Relaxed crystal structures

SrHfN2 (I41/amd), relaxed in HSE06:
{"group": "I4_1/amd", "origin": 1, "cell": {"a": 4.858, "c": 9.784}, "sites": [["Hf", "4a", 0, 0, 0], ["Sr", "4b", 0, 0, 0.5], ["N", "8e", 0, 0, 0.2199]]}

Sr2LuTaN4 (P2/m), relaxed in HSE06:
{"group": "P2/m", "cell": {"a": 5.819, "b": 3.338, "c": 6.174, "beta": 108.2}, "sites": [["Ta", "1a", 0, 0, 0], ["Lu", "1e", 0.5, 0.5, 0], ["Sr", "1f", 0, 0.5, 0.5], ["Sr", "1g", 0.5, 0, 0.5], ["N", "2m", 0.7619, 0, 0.198], ["N", "2n", 0.2149, 0.5, 0.1986]]}

SrHfBiN (P4/nmm), relaxed in HSE06:
{"group": "P4/nmm", "origin": 2, "cell": {"a": 3.823, "c": 14.28}, "sites": [["N", "2a", 0.75, 0.25, 0], ["Hf", "2c", 0.25, 0.25, 0.0638], ["Sr", "2c", 0.25, 0.25, 0.368], ["Bi", "2c", 0.25, 0.25, 0.7828]]}
